Crystal record: MgCu2ZrO4 (P-6m2)

This crystal was derived from MgCu2TiO4 (P-6m2; itself a randomly generated crystal) by replacing Ti by Zr.

How was it computed?
The geometry is from PBE (VASP, 520 eV cutoff) under symmetry constraints. Values from the machine-learned potential PET-OMat-S follow a separate relaxation.

Computing times, on virtual CPUs of a shared server
Method | k-points | One run
PBE (VASP) | 12×12×4 | 89 s on 2 CPUs
PET-OMat-S | n/a | under 1 s on 1 CPU
One run is the wall time to compute the 8-atom cell from scratch, at fixed geometry with those k-points, plus any analysis of its bands, orbitals and charges, which differs between methods.

A machine-learned potential finds that this structure, once disturbed, distorts and gains at least 56 meV per atom. The density of states is a broadened average over interpolated bands, and can be 20% or more from the value at the Fermi level itself. In a related crystal, the density of states at E_F still moved on a denser k-mesh.

Where are the atoms?
The crystal is hexagonal, P-6m2 (No. 187), with a = 3.672 Å, c = 8.589 Å. Its sites are O 2i (2/3, 1/3, 0.257), 1b (0, 0, 1/2), 1a (0, 0, 0); Mg 1e (2/3, 1/3, 0); Zr 1f (2/3, 1/3, 1/2); Cu 2g (0, 0, 0.237).

What does the calculation predict?
Property | PBE | PET-OMat-S
Formation energy (eV/atom) | −1.710 | n/a
Volume per atom (Å³) | 12.54 | 12.48
Bulk modulus (GPa) | n/a | 128
Density of states at E_F (states/eV per atom) | 0.48 | n/a

It has no band gap in PBE, and the states at the Fermi level are mainly Cu d.

What is known of its stability?
At 0 K, PET-OMat-S finds it unstable, with imaginary vibration in a supercell of 32 atoms (down to 94i cm⁻¹).